Relaxed point defects in Ag2In2SiS6 (Cc)

Each is one defect in a periodic cell, named by the atoms that it adds and removes. Nearby atoms may have rearranged, and its site needn't be the most stable one. Unless it was free, the lattice is the bulk crystal's, which may come from another functional.

One interstitial H atom (Ag12HIn12S36Si6, charge +1), relaxed in r2SCAN:
67
Lattice="4.0607 0 -11.5313 -12.2471 0 -0.0029 -6.1235 10.8132 -0.0015" pbc="T T T"
In -4.009 0.43 -11.477
Ag -2.045 4.246 -11.523
In -4.018 7.672 -11.519
Ag -8.157 7.816 -11.404
S -5.942 1.84 -10.803
S 0.154 5.493 -10.841
S -5.937 9.073 -10.798
S 2.284 1.986 -10.229
S -3.842 5.559 -10.207
S -9.939 9.165 -10.133
Ag -0.208 1.52 -9.788
Ag -6.341 5.152 -9.777
Ag -12.457 8.783 -9.746
Si -5.83 1.694 -8.69
Si -11.974 5.347 -8.736
Si -5.817 8.91 -8.69
In -9.14 3.073 -8.18
S -3.762 8.961 -8.165
S -3.801 1.757 -8.087
S -0.834 3.645 -8.121
S -9.943 5.439 -8.136
In -3.045 6.51 -8.066
S -6.936 0.017 -8.028
S -6.924 7.225 -8.047
In -9.127 10.171 -8.012
S -6.718 3.455 -7.85
S -12.874 7.062 -7.853
S -6.686 10.668 -7.844
H 1.482 1.025 -6.676
S -10.098 2.02 -6.045
S -3.91 5.533 -5.947
S -9.987 9.132 -5.937
Ag -4.01 3.026 -5.769
In -0.069 3.344 -5.783
Ag -10.173 6.626 -5.765
In -12.111 10.43 -5.752
In -6.111 6.719 -5.726
Ag -3.922 9.257 -5.688
S -1.813 1.759 -5.051
S -8.027 5.312 -5.024
S -13.866 8.863 -4.956
S -5.738 1.672 -4.378
S -11.977 5.349 -4.406
S -5.909 8.806 -4.348
Ag -2.268 5.733 -4.026
Ag -8.425 9.329 -3.978
Ag -7.963 1.982 -3.342
Si -1.703 1.944 -2.935
Si -7.868 5.549 -2.917
Si -13.923 9.1 -2.848
S -11.921 1.913 -2.351
S -5.828 5.457 -2.359
S -2.833 3.631 -2.344
In -11.227 4.327 -2.253
S -8.943 7.262 -2.305
In -4.995 0.676 -2.203
In -5.051 7.857 -2.201
S -11.92 9.099 -2.197
S -15.124 10.745 -2.246
S -2.563 0.201 -2.05
S -8.79 3.874 -1.971
S -14.859 7.358 -2.049
S -5.938 1.727 -0.155
S -12.082 5.321 -0.15
S -5.925 8.928 -0.142
Ag -12.214 0.647 -0.012
In -14.247 4.086 -0.037

One interstitial H atom (Ag12HIn12S36Si6, charge -1), loosely relaxed in r2SCAN:
67
Lattice="4.0607 0 -11.5313 -12.2471 0 -0.0029 -6.1235 10.8132 -0.0015" pbc="T T T"
In -3.99 0.384 -11.519
Ag -7.997 7.904 -11.493
In -3.819 7.576 -11.231
S -5.885 1.807 -10.775
S 0.186 5.444 -10.834
S -5.86 9.179 -10.813
S 2.299 1.978 -10.208
S -9.931 9.095 -10.203
Ag -0.201 1.4 -9.888
Ag -12.483 8.65 -9.88
S -3.781 4.505 -9.814
Ag -6.311 5.117 -9.742
H -3.704 3.328 -9.154
Si -5.895 1.591 -8.663
Si -11.978 5.277 -8.72
Si -5.836 8.976 -8.718
In -3.135 6.603 -8.505
S -0.723 3.517 -8.1
S -9.945 5.365 -8.115
S -6.929 7.227 -8.147
S -13.114 10.709 -8.085
In -9.221 2.941 -8.033
In -9.168 9.993 -8.02
S -3.916 1.554 -7.899
S -12.944 6.994 -7.934
S -3.883 9.027 -7.94
S -6.777 3.349 -7.825
S -6.796 10.668 -7.838
S -3.872 5.604 -6.165
S -10.035 1.949 -5.906
S -10.033 9.054 -5.892
In -5.997 6.815 -5.837
In -12.161 10.366 -5.789
Ag -4.103 3.162 -5.706
In 0.053 3.2 -5.748
Ag -10.196 6.547 -5.732
Ag -4.11 10.26 -5.657
S -1.892 1.823 -5.065
S -14.1 9.001 -5.059
S -7.936 5.453 -5.043
S -5.822 1.648 -4.441
S -12.015 5.306 -4.431
S -5.881 8.879 -4.437
Ag -2.304 5.826 -4.219
Ag -8.309 2.124 -4.035
Ag -8.391 9.208 -3.9
Si -1.736 1.973 -2.959
Si -13.961 9.129 -2.952
Si -7.853 5.602 -2.919
S -11.937 1.932 -2.404
S -5.804 5.502 -2.365
S -11.929 9.058 -2.363
S -8.908 0.024 -2.309
In -5.054 0.651 -2.287
S -2.789 3.688 -2.327
In -11.183 4.352 -2.282
In -5.061 7.936 -2.282
S -8.758 3.815 -2.151
S -14.868 7.376 -2.152
S -2.61 0.231 -2.093
S -8.893 7.251 -2.148
S -5.836 9.104 -0.282
S -5.939 1.703 -0.225
S -12.023 5.345 -0.163
Ag -6.102 4.315 -0.093
Ag -12.196 0.772 -0.044
In -14.181 4.079 -0.014

One interstitial H atom (Ag12HIn12S36Si6, atomic moments summing to 0.6 μB), loosely relaxed in r2SCAN:
67
Lattice="4.0607 0 -11.5313 -12.2471 0 -0.0029 -6.1235 10.8132 -0.0015" pbc="T T T"
S -5.893 1.87 -10.799
S 0.195 5.451 -10.823
S -5.986 9.114 -10.849
S 2.303 1.95 -10.195
S -9.945 9.156 -10.199
Ag -12.471 8.685 -9.861
Ag -0.202 1.424 -9.84
S -3.777 4.95 -9.78
Ag -6.396 5.099 -9.777
H -3.673 3.811 -9.069
Si -5.832 8.862 -8.759
Si -5.85 1.637 -8.69
Si -11.943 5.261 -8.715
S -3.79 8.851 -8.184
S -0.754 3.544 -8.079
S -9.916 5.327 -8.116
S -6.919 7.163 -8.112
S -13.059 10.746 -8.097
S -3.834 1.662 -8.02
In -9.179 2.911 -8.033
In -9.127 10.083 -8.041
In -3.017 6.471 -7.942
S -12.845 7.014 -7.892
S -6.743 3.374 -7.83
S -6.695 10.599 -7.849
S -10.022 1.869 -5.945
S -10.015 9.095 -5.946
In 0.088 3.151 -5.752
S -3.907 5.502 -5.847
Ag -10.18 6.58 -5.763
In -6.06 6.775 -5.779
Ag -4.053 10.148 -5.839
In -12.165 10.362 -5.783
Ag -4.092 2.994 -5.708
S -1.855 1.775 -5.06
S -7.96 5.35 -5.078
S -14.094 8.97 -5.069
S -5.849 8.881 -4.474
S -5.865 1.641 -4.433
S -11.968 5.265 -4.45
Ag -8.369 2.107 -4.023
Ag -2.197 5.701 -3.964
Ag -8.352 9.282 -4.009
Si -7.884 5.576 -2.967
Si -13.981 9.152 -2.957
Si -1.736 1.939 -2.949
S -11.947 1.911 -2.374
S -9.016 7.255 -2.388
S -11.952 9.097 -2.368
S -8.946 0.036 -2.316
In -5.06 0.688 -2.277
S -2.841 3.625 -2.304
In -11.176 4.322 -2.287
S -5.858 5.544 -2.34
In -5.057 7.953 -2.301
S -2.623 0.194 -2.102
S -8.749 3.818 -2.107
S -14.876 7.417 -2.096
S -5.883 9.053 -0.256
S -5.93 1.74 -0.197
S -12.054 5.331 -0.192
Ag -6.1 4.325 -0.055
In -8.061 0.437 -0.005
Ag -12.183 0.738 -0.016
In -14.195 4.044 -0.004
In -8.055 7.7 -0.038
Ag -12.212 7.859 -0.015

One interstitial Mg atom (Ag12In12MgS36Si6, charge +2), loosely relaxed in r2SCAN:
67
Lattice="4.0607 0 -11.5313 -12.2471 0 -0.0029 -6.1235 10.8132 -0.0015" pbc="T T T"
In -10.111 4.191 -11.493
Ag -2.019 4.318 -11.476
In -4.024 7.507 -11.498
In -3.971 0.518 -11.439
Ag -4.184 10.794 -11.312
S -5.879 1.974 -10.764
S 0.174 5.524 -10.761
S -5.923 9.014 -10.759
S -3.811 5.531 -10.06
S -9.935 9.223 -10.143
S 2.144 2.116 -10.038
Ag -6.335 5.227 -9.635
Ag -12.43 8.814 -9.642
Mg -0.292 1.798 -9.548
Si -11.921 5.368 -8.654
Si -5.814 1.739 -8.648
Si -5.789 8.947 -8.628
S -3.777 1.765 -8.063
S -9.891 5.404 -8.076
S -6.942 0.062 -8.03
S -0.808 3.681 -7.984
In -3.012 6.609 -7.953
S -6.956 7.32 -7.981
S -3.772 9.029 -8.043
In -9.175 10.159 -7.972
In -9.125 3.01 -7.866
S -6.712 10.759 -7.911
S -6.693 3.482 -7.775
S -12.822 7.076 -7.762
S -10.028 1.909 -5.859
S -3.881 5.578 -5.874
S -10.036 9.14 -5.904
Ag -4.101 3.075 -5.731
Ag -10.178 6.613 -5.705
In -6.033 6.816 -5.69
Ag -4.045 10.191 -5.658
In -12.177 10.428 -5.716
In 0.106 3.208 -5.636
S -1.881 1.859 -5.041
S -7.958 5.396 -5.021
S -14.076 9.012 -4.983
S -5.857 1.728 -4.397
S -11.972 5.337 -4.371
S -5.84 8.91 -4.349
Ag -8.355 2.143 -3.961
Ag -8.35 9.233 -4.03
Ag -2.238 5.764 -3.942
Si -1.724 2.038 -2.941
Si -7.844 5.546 -2.911
Si -13.961 9.189 -2.874
S -11.934 1.979 -2.383
In -5.115 0.755 -2.252
S -5.817 5.497 -2.299
S -8.965 7.237 -2.273
S -11.928 9.149 -2.27
S -8.903 0.092 -2.223
S -2.65 0.232 -2.216
S -2.842 3.678 -2.23
In -11.149 4.404 -2.218
In -5.046 7.893 -2.226
S -8.737 3.823 -2.035
S -14.857 7.451 -2.013
Ag -11.638 0.451 -0.348
S -5.829 1.775 -0.055
S -11.998 5.366 -0.088
S -5.929 8.845 -0.071
Ag -12.351 7.851 -0.008

One interstitial Mg atom (Ag12In12MgS36Si6), relaxed in r2SCAN:
67
Lattice="4.0607 0 -11.5313 -12.2471 0 -0.0029 -6.1235 10.8132 -0.0015" pbc="T T T"
In -4.009 0.496 -11.465
Ag -2.028 4.215 -11.505
Ag -8.05 8.046 -11.494
S -5.942 1.879 -10.769
S 0.087 5.632 -10.814
S -5.754 9.095 -10.702
S 2.291 2.306 -10.231
S -3.87 5.494 -10.193
S -9.921 9.197 -10.164
Ag -12.434 8.658 -9.922
Ag -6.41 5.135 -9.737
Ag -0.1 1.662 -9.619
In -3.083 10.492 -9.292
Si -11.971 5.438 -8.697
Si -5.796 1.783 -8.646
Si -5.953 8.809 -8.603
S -3.742 1.812 -8.119
Mg -9.169 3.177 -8.056
S -0.904 3.771 -8.055
S -9.978 5.488 -8.129
S -7.175 7.195 -8.081
In -2.981 6.204 -7.989
In -9.211 10.192 -7.988
S -12.79 10.763 -7.977
S -12.946 7.154 -7.866
S -6.746 10.646 -7.862
S -6.748 3.455 -7.824
S -4.101 8.551 -7.568
S -10.038 2.018 -6.076
S -3.94 5.379 -5.869
In -5.993 6.843 -5.852
S -9.968 9.144 -5.862
In 0.09 3.244 -5.775
Ag -10.16 6.601 -5.77
Ag -4.109 2.873 -5.698
In -12.103 10.379 -5.581
Ag -4.093 10.441 -5.462
S -1.821 1.815 -5.051
S -7.929 5.441 -5.065
S -14.12 9.06 -5.006
S -11.982 5.354 -4.448
S -5.844 8.888 -4.392
S -5.901 1.711 -4.334
Ag -8.458 2.183 -4.125
Ag -2.239 5.781 -4.043
Ag -8.317 9.351 -3.928
Si -7.843 5.565 -2.963
Si -1.731 2.033 -2.944
Si -13.968 9.201 -2.891
S -11.929 2.001 -2.407
S -2.836 3.726 -2.326
In -11.178 4.425 -2.288
S -5.835 5.482 -2.306
S -8.951 7.252 -2.291
In -5.031 7.864 -2.297
S -11.916 9.158 -2.347
S -8.928 0.081 -2.249
In -5.058 0.777 -2.191
S -2.614 0.287 -2.072
S -8.764 3.825 -2.136
S -14.841 7.435 -2.069
S -5.932 8.983 -0.251
S -12.017 5.498 -0.214
Ag -12.232 0.876 -0.129
S -5.893 1.718 -0.063
In -14.231 4.356 -0.04
In -8.015 7.573 -0.01

One interstitial Mg atom (Ag12In12MgS36Si6, charge +1, atomic moments summing to 0.7 μB), loosely relaxed in r2SCAN:
67
Lattice="4.0607 0 -11.5313 -12.2471 0 -0.0029 -6.1235 10.8132 -0.0015" pbc="T T T"
In -4.02 0.493 -11.484
In -10.131 4.247 -11.514
Ag -2.032 4.247 -11.511
Ag -8.048 8.012 -11.529
S -5.967 1.876 -10.786
S 0.13 5.559 -10.806
S -5.771 9.163 -10.743
S -3.853 5.521 -10.182
S -9.892 9.199 -10.18
S 2.252 2.165 -10.079
Ag -12.35 8.538 -10.021
Ag -6.383 5.108 -9.755
Ag -0.239 1.687 -9.62
In -2.839 10.492 -9.357
Si -5.812 1.797 -8.665
Si -11.937 5.43 -8.685
Si -5.9 8.905 -8.642
S -3.773 1.797 -8.109
S -9.934 5.486 -8.146
S -6.997 7.211 -8.081
Mg -9.173 3.174 -7.953
S -0.905 3.796 -8.027
In -2.934 6.25 -8.002
In -9.205 10.188 -7.997
S -12.827 10.762 -8.009
S -12.891 7.176 -7.885
S -6.749 3.46 -7.821
S -3.926 8.781 -7.79
S -6.75 10.673 -7.828
S -10.053 2.013 -6.006
S -3.914 5.492 -5.872
S -9.998 9.126 -5.893
Ag -10.195 6.587 -5.778
In -6.059 6.788 -5.784
Ag -4.139 2.974 -5.715
In 0.071 3.24 -5.745
In -12.126 10.357 -5.553
Ag -4.099 10.423 -5.454
S -1.875 1.846 -5.053
S -7.975 5.397 -5.049
S -14.146 9.04 -5.008
S -5.897 1.713 -4.356
S -11.995 5.35 -4.421
S -5.864 8.883 -4.422
Ag -8.446 2.158 -4.065
Ag -2.244 5.755 -3.974
Ag -8.351 9.358 -3.968
Si -1.758 2.016 -2.947
Si -7.864 5.557 -2.942
Si -13.99 9.196 -2.892
S -11.949 1.983 -2.421
S -11.933 9.163 -2.367
S -8.962 0.072 -2.257
S -2.846 3.696 -2.265
In -11.177 4.413 -2.275
S -5.842 5.502 -2.319
S -8.97 7.255 -2.301
In -5.039 7.882 -2.317
In -5.066 0.782 -2.199
S -2.624 0.262 -2.083
S -8.765 3.823 -2.091
S -14.861 7.443 -2.039
Ag -12.266 0.886 -0.175
S -12.022 5.451 -0.179
S -5.956 8.973 -0.222
S -5.925 1.745 -0.091
In -8.068 7.578 -0.013

One interstitial P atom (Ag12In12PS36Si6, charge -3), loosely relaxed in r2SCAN:
67
Lattice="4.0607 0 -11.5313 -12.2471 0 -0.0029 -6.1235 10.8132 -0.0015" pbc="T T T"
In -10.142 3.991 -11.478
In -3.827 0.416 -11.442
Ag -8.085 7.805 -11.448
Ag -2.007 4.21 -11.113
S 0.26 5.552 -10.896
S -5.923 9.18 -10.751
S -5.675 1.88 -10.701
S -4.035 5.742 -10.386
S 2.543 1.897 -10.341
S -9.943 9.092 -10.199
Ag 0.075 1.539 -9.761
Ag -6.406 5.087 -9.741
Ag -12.478 8.916 -9.685
Si -11.712 5.591 -8.764
Si -5.863 1.628 -8.592
Si -5.742 8.93 -8.636
S -2.224 3.735 -8.456
S -9.767 6.163 -8.365
S -7.192 0.049 -8.077
P -0.125 3.55 -8.116
In -3.002 6.146 -8.117
S -6.93 7.282 -7.997
S -3.759 8.752 -8.039
In -9.318 3.187 -7.856
S -12.95 7.097 -7.91
In -9.039 9.63 -7.939
S -6.553 3.455 -7.814
S -6.736 10.635 -7.838
S -4.063 1.148 -7.573
In -12.008 10.511 -5.925
S -3.906 5.595 -5.81
Ag -10.134 6.299 -5.846
S -10.052 8.892 -5.795
In 0.303 3 -5.7
In -6.038 6.806 -5.701
Ag -3.928 9.929 -5.691
S -9.944 1.569 -5.615
Ag -4.067 3.115 -5.636
S -1.829 1.817 -5.036
S -7.878 5.312 -4.972
S -13.872 8.988 -5.015
S -11.904 5.2 -4.401
S -5.805 1.666 -4.343
S -5.824 8.865 -4.335
Ag -2.124 5.717 -4.02
Ag -8.331 9.349 -4.046
Ag -8.308 2.082 -3.857
Si -1.675 1.948 -2.939
Si -7.804 5.551 -2.862
Si -13.868 9.147 -2.919
S -11.877 1.898 -2.387
In -4.983 0.664 -2.251
S -2.782 3.628 -2.299
S -8.913 7.275 -2.338
In -11.139 4.309 -2.235
S -5.81 5.478 -2.181
In -4.986 7.848 -2.227
S -11.869 9.072 -2.233
S -14.978 10.795 -2.19
S -2.547 0.186 -2.091
S -14.791 7.391 -2.112
S -8.711 3.824 -1.999
S -12.052 5.312 -0.18
S -5.856 9 -0.209
Ag -11.949 0.727 -0.056
S -5.769 1.689 -0.139
In -8.062 7.856 -0.041

One interstitial P atom (Ag12In12PS36Si6, charge -1), relaxed in r2SCAN:
67
Lattice="4.0607 0 -11.5313 -12.2471 0 -0.0029 -6.1235 10.8132 -0.0015" pbc="T T T"
Ag -8.178 0.611 -11.53
In -4.019 7.658 -11.522
In -3.958 0.359 -11.433
S 0.225 5.462 -10.923
S -5.923 1.754 -10.84
S -5.969 9.03 -10.833
S 2.265 1.956 -10.341
S -3.85 5.55 -10.213
S -9.871 9.045 -10.18
Ag -6.406 5.022 -9.998
Ag -12.394 8.752 -9.799
Ag -0.173 1.557 -9.72
Si -11.99 5.289 -8.816
Si -5.874 1.651 -8.719
Si -5.847 8.869 -8.723
S -1.041 3.681 -8.292
S -9.981 5.282 -8.172
S -3.846 1.652 -8.105
In -9.265 2.826 -8.109
In -3.039 6.517 -8.085
S -6.918 7.17 -8.084
S -3.816 8.928 -8.137
S -13.069 10.762 -8.061
S -6.802 3.412 -7.971
In -9.169 10.05 -8.013
S -12.856 7.034 -7.933
S -6.751 10.614 -7.879
P -10.387 1.727 -6.143
In -0.211 3.145 -5.991
S -3.917 5.566 -5.97
S -10.053 8.976 -5.967
Ag -4.095 3.092 -5.848
Ag -10.266 6.396 -5.79
Ag -4.001 10.179 -5.765
In -12.153 10.325 -5.759
In -6.038 6.874 -5.747
S -2.016 1.675 -5.089
S -7.932 5.496 -5.029
S -14.089 8.955 -5.026
S -9.465 2.872 -4.68
S -12.184 5.197 -4.574
S -5.653 1.566 -4.422
S -5.809 8.949 -4.403
Ag -8.358 9.324 -4.119
Ag -2.348 5.615 -3.962
Ag -7.772 1.873 -3.177
Si -1.796 1.845 -2.985
Si -7.784 5.609 -2.912
Si -13.963 9.066 -2.908
In -10.985 3.972 -2.737
S -12.032 1.714 -2.382
S -5.736 5.535 -2.399
S -2.914 3.523 -2.347
S -8.856 7.33 -2.329
In -5.052 7.945 -2.258
S -11.94 9.017 -2.33
In -5.025 0.595 -2.216
S -15.104 10.699 -2.177
S -2.616 0.093 -2.088
S -14.88 7.336 -2.087
S -8.614 3.993 -1.804
S -11.955 5.157 -0.505
S -5.904 1.667 -0.144
In -14.129 4.067 -0.123
Ag -6.082 4.238 -0.061
S -5.915 8.909 -0.144
Ag -12.147 7.612 -0.007

One interstitial P atom (Ag12In12PS36Si6, charge +1), loosely relaxed in r2SCAN:
67
Lattice="4.0607 0 -11.5313 -12.2471 0 -0.0029 -6.1235 10.8132 -0.0015" pbc="T T T"
Ag -8.179 0.508 -11.45
Ag -8.166 7.843 -11.453
S -5.917 9.063 -10.853
S -5.958 1.789 -10.846
S 0.291 5.473 -10.818
S 2.248 1.932 -10.316
S -3.811 5.492 -10.267
S -9.934 9.176 -10.187
Ag -0.225 1.491 -9.811
Ag -6.303 5.131 -9.805
Ag -12.436 8.7 -9.813
Si -5.786 1.669 -8.735
Si -11.957 5.255 -8.727
Si -5.815 8.871 -8.747
In -9.099 2.793 -8.192
S -3.747 8.841 -8.249
S -3.763 1.748 -8.136
S -0.949 3.627 -8.147
In -3.006 6.399 -8.104
S -6.943 7.192 -8.11
In -9.091 10.171 -8.072
S -12.983 10.766 -8.077
S -6.692 3.421 -7.931
S -12.84 7.009 -7.889
S -6.643 10.63 -7.865
S -10.044 5.097 -7.827
P -9.375 1.133 -6.296
S -3.907 5.443 -5.988
S -9.917 9.181 -5.946
Ag -4.138 2.896 -5.759
In -0.185 3.638 -5.806
In -6.058 6.713 -5.816
Ag -3.824 9.58 -5.822
In -12.118 10.32 -5.774
Ag -10.153 6.72 -5.653
S -1.839 1.888 -5.055
S -7.986 5.332 -5.084
S -10.74 1.887 -4.978
S -13.828 8.7 -4.989
S -5.809 8.798 -4.46
S -5.938 1.65 -4.444
Ag -8.391 2.212 -4.253
S -12.025 5.539 -4.321
Ag -2.364 5.738 -4
Ag -8.299 9.288 -3.968
Si -7.836 5.507 -2.972
Si -1.792 2.018 -2.935
Si -13.906 9.087 -2.897
S -5.814 5.455 -2.384
S -15.037 10.796 -2.381
S -2.974 3.663 -2.341
In -11.175 4.396 -2.271
S -8.965 7.171 -2.323
In -5.026 7.862 -2.282
S -11.895 9.103 -2.255
S -2.652 0.224 -2.16
In -5.093 0.707 -2.242
S -8.748 3.721 -2.195
S -12.106 2.058 -2.096
S -14.851 7.386 -2.014
S -5.961 1.744 -0.175
S -12.039 5.361 -0.158
S -5.92 8.86 -0.197
In -14.154 4.03 -0.112
In -8.087 0.421 -0.045
Ag -6.002 4.282 -0.023
In -8.077 7.624 -0.009

One interstitial P atom (Ag12In12PS36Si6, charge +3), loosely relaxed in r2SCAN:
67
Lattice="4.0607 0 -11.5313 -12.2471 0 -0.0029 -6.1235 10.8132 -0.0015" pbc="T T T"
Ag -8.02 0.718 -11.485
Ag -3.099 3.768 -11.46
S -5.802 1.932 -10.869
S -5.944 9.195 -10.792
S -0.045 4.91 -10.574
Ag -0.081 1.028 -10.256
S 2.367 1.893 -10.166
S -3.905 5.71 -10.123
S -9.921 9.134 -10.142
Ag -12.451 8.863 -9.896
P -1.209 3.233 -9.738
Ag -6.366 5.306 -9.604
Si -5.76 1.747 -8.744
Si -5.806 8.981 -8.655
Si -11.918 5.404 -8.47
S -6.885 0.048 -8.169
S -3.755 9.01 -8.157
S -3.722 1.782 -8.126
In -9.115 2.879 -7.988
S -9.896 5.321 -8.032
In -2.995 6.62 -7.959
S -6.968 7.34 -8.01
In -9.091 10.168 -8.018
S -6.692 3.46 -7.869
S -12.791 7.22 -7.94
S -6.66 10.786 -7.883
S -0.973 3.863 -7.713
S -9.976 9.128 -5.955
S -9.842 1.746 -5.898
S -3.847 5.559 -5.905
In -12.169 10.33 -5.876
Ag -3.997 3.043 -5.813
Ag -10.053 6.623 -5.678
In -6.01 6.789 -5.739
Ag -4.04 10.04 -5.743
S -14.046 8.887 -5.116
S -1.795 1.813 -5.018
In -11.788 2.847 -4.952
S -7.864 5.336 -4.981
S -5.768 1.631 -4.571
S -11.845 5.279 -4.38
S -5.874 8.881 -4.412
Ag -2.128 5.601 -3.976
Ag -8.364 9.322 -3.999
Ag -8.206 1.978 -3.932
Si -13.961 9.051 -3.004
Si -1.761 1.959 -2.902
Si -7.757 5.552 -2.876
In -4.999 0.554 -2.514
S -11.927 2.118 -2.365
S -11.924 8.995 -2.421
S -15.12 10.735 -2.4
S -2.907 3.625 -2.25
In -5.004 7.93 -2.298
S -9.067 7.129 -2.24
S -8.684 3.762 -2.084
In -11.016 4.726 -2.096
S -5.828 5.562 -2.082
S -14.848 7.336 -2.1
S -2.58 0.184 -2.044
S -6 1.571 -0.444
S -5.902 9.031 -0.245
In -8.154 0.262 -0.083
In -14.076 3.93 -0.042
S -12.1 5.437 -0.006
In -8.029 7.782 -0.028
Ag -12.208 7.975 -0.028

One interstitial P atom (Ag12In12PS36Si6, atomic moments summing to 0.6 μB), loosely relaxed in r2SCAN:
67
Lattice="4.0607 0 -11.5313 -12.2471 0 -0.0029 -6.1235 10.8132 -0.0015" pbc="T T T"
Ag -8.188 0.511 -11.443
Ag -8.171 7.84 -11.45
S -5.944 1.777 -10.869
S -5.926 9.053 -10.855
S 0.294 5.464 -10.812
S 2.255 1.937 -10.31
S -3.806 5.481 -10.285
S -9.923 9.171 -10.182
Ag -6.311 5.118 -9.855
Ag -0.202 1.49 -9.782
Ag -12.421 8.691 -9.819
Si -5.777 1.675 -8.757
Si -5.807 8.855 -8.75
Si -11.952 5.251 -8.719
S -3.744 8.8 -8.276
S -3.754 1.746 -8.152
In -9.11 2.781 -8.154
S -0.947 3.624 -8.136
In -3.009 6.377 -8.113
S -6.947 7.183 -8.12
In -9.084 10.168 -8.062
S -12.954 10.765 -8.104
S -6.679 3.433 -7.978
S -10.025 5.123 -7.866
S -12.845 7.008 -7.897
S -6.636 10.612 -7.855
P -9.333 1.159 -6.263
S -3.927 5.463 -5.991
S -9.945 9.161 -5.963
Ag -4.164 2.943 -5.793
In -0.181 3.535 -5.786
In -6.078 6.725 -5.814
Ag -3.834 9.6 -5.846
In -12.137 10.357 -5.772
Ag -10.173 6.692 -5.664
S -7.995 5.34 -5.065
S -1.927 1.88 -5.033
S -13.84 8.721 -5.003
S -10.732 1.92 -4.945
S -5.82 8.813 -4.473
S -5.841 1.624 -4.407
S -12.074 5.522 -4.352
Ag -8.284 2.217 -4.136
Ag -2.391 5.701 -3.984
Ag -8.308 9.344 -4.026
Si -7.854 5.539 -2.951
Si -1.828 2.011 -2.929
Si -13.917 9.09 -2.913
S -5.824 5.476 -2.376
S -15.039 10.799 -2.374
S -3.011 3.648 -2.306
In -11.184 4.384 -2.328
S -8.936 7.246 -2.339
In -5.04 7.882 -2.3
In -5.052 0.679 -2.235
S -11.914 9.088 -2.248
S -2.623 0.199 -2.123
S -12.147 2.073 -2.075
S -8.764 3.803 -2.11
S -14.868 7.389 -2.032
S -5.939 1.715 -0.168
S -12.043 5.37 -0.2
S -5.91 8.863 -0.193
In -8.072 0.408 -0.051
In -14.137 4.023 -0.104
Ag -5.977 4.254 -0.027
In -8.072 7.628 -0.007

One interstitial P atom (Ag12In12PS36Si6, charge +2, atomic moments summing to 0.6 μB), loosely relaxed in r2SCAN:
67
Lattice="4.0607 0 -11.5313 -12.2471 0 -0.0029 -6.1235 10.8132 -0.0015" pbc="T T T"
Ag -7.99 0.744 -11.533
Ag -3.053 3.749 -11.496
In -10.056 3.964 -11.517
S -5.78 1.922 -10.868
S -5.928 9.171 -10.784
S -0.038 4.964 -10.542
S 2.42 1.904 -10.167
S -9.93 9.114 -10.151
Ag -0.04 1.1 -10.137
S -3.882 5.728 -10.134
Ag -12.471 8.878 -9.928
P -1.2 3.281 -9.682
Ag -6.349 5.31 -9.646
Si -5.749 1.742 -8.743
Si -5.802 8.965 -8.656
Si -11.892 5.446 -8.441
S -6.893 0.058 -8.161
S -3.725 1.75 -8.1
S -9.857 5.354 -8.053
S -3.761 9.019 -8.124
In -9.091 2.893 -7.999
In -2.981 6.627 -7.98
S -6.964 7.317 -8.017
In -9.091 10.139 -8.027
S -6.669 3.471 -7.884
S -12.78 7.269 -7.94
S -6.672 10.741 -7.845
S -0.913 3.934 -7.607
S -9.986 9.103 -5.959
S -9.861 1.788 -5.909
S -3.849 5.572 -5.917
In -12.17 10.318 -5.87
Ag -4.053 3.07 -5.803
In -6.008 6.806 -5.752
Ag -10.044 6.587 -5.665
Ag -4.037 10.081 -5.73
In -11.892 2.887 -5.13
S -14.054 8.885 -5.107
S -1.869 1.805 -5.017
S -7.845 5.331 -4.985
S -5.786 1.608 -4.548
S -11.872 5.275 -4.393
S -5.867 8.886 -4.408
Ag -2.15 5.605 -3.984
Ag -8.369 9.319 -4.014
Ag -8.23 1.974 -3.924
Si -13.966 9.043 -2.996
Si -1.761 1.949 -2.902
Si -7.773 5.551 -2.877
In -5.009 0.538 -2.477
S -11.912 2.057 -2.445
S -11.932 8.972 -2.416
S -15.127 10.721 -2.386
S -9.046 7.151 -2.263
In -5.021 7.919 -2.289
S -2.877 3.623 -2.234
S -8.709 3.765 -2.1
In -11.082 4.585 -2.131
S -5.838 5.547 -2.084
S -14.861 7.326 -2.1
S -2.58 0.173 -2.048
S -5.977 1.53 -0.422
S -5.925 9.043 -0.26
In -8.116 0.268 -0.084
S -12.094 5.41 -0.044
In -8.048 7.77 -0.027
Ag -12.176 7.958 -0.003
